Relaxed crystal structures

TbZnSn2 (P4/nmm), relaxed in r2SCAN:
{"group": "P4/nmm", "origin": 2, "cell": {"a": 4.333, "c": 9.889}, "sites": [["Tb", "2c", 0.25, 0.25, 0.2493], ["Zn", "2a", 0.75, 0.25, 0], ["Sn", "2b", 0.75, 0.25, 0.5], ["Sn", "2c", 0.25, 0.25, 0.8223]]}

TbAuSb2 (P4/nmm), relaxed in r2SCAN:
{"group": "P4/nmm", "origin": 2, "cell": {"a": 4.345, "c": 10.272}, "sites": [["Tb", "2c", 0.25, 0.25, 0.2566], ["Au", "2a", 0.75, 0.25, 0], ["Sb", "2b", 0.75, 0.25, 0.5], ["Sb", "2c", 0.25, 0.25, 0.8181]]}

TbCuAs2 (P4/nmm), relaxed in PBEsol:
{"group": "P4/nmm", "origin": 2, "cell": {"a": 3.867, "c": 9.694}, "sites": [["Tb", "2c", 0.25, 0.25, 0.2617], ["Cu", "2a", 0.75, 0.25, 0], ["As", "2b", 0.75, 0.25, 0.5], ["As", "2c", 0.25, 0.25, 0.8409]]}

TbAgSb2 (P4/nmm), relaxed in r2SCAN:
{"group": "P4/nmm", "origin": 2, "cell": {"a": 4.292, "c": 10.671}, "sites": [["Tb", "2c", 0.25, 0.25, 0.2672], ["Ag", "2a", 0.75, 0.25, 0], ["Sb", "2b", 0.75, 0.25, 0.5], ["Sb", "2c", 0.25, 0.25, 0.8198]]}

TbAuBi2 (P4/nmm), relaxed in r2SCAN:
{"group": "P4/nmm", "origin": 2, "cell": {"a": 4.612, "c": 9.803}, "sites": [["Tb", "2c", 0.25, 0.25, 0.2312], ["Au", "2a", 0.75, 0.25, 0], ["Bi", "2b", 0.75, 0.25, 0.5], ["Bi", "2c", 0.25, 0.25, 0.8068]]}

TbCuSn2 (P4/nmm), relaxed in r2SCAN:
{"group": "P4/nmm", "origin": 2, "cell": {"a": 4.358, "c": 9.43}, "sites": [["Tb", "2c", 0.25, 0.25, 0.2342], ["Cu", "2a", 0.75, 0.25, 0], ["Sn", "2b", 0.75, 0.25, 0.5], ["Sn", "2c", 0.25, 0.25, 0.8397]]}

LiTbSb2 (P4/nmm), relaxed in r2SCAN:
{"group": "P4/nmm", "origin": 2, "cell": {"a": 4.235, "c": 10.938}, "sites": [["Li", "2a", 0.75, 0.25, 0], ["Tb", "2c", 0.25, 0.25, 0.2699], ["Sb", "2b", 0.75, 0.25, 0.5], ["Sb", "2c", 0.25, 0.25, 0.8326]]}
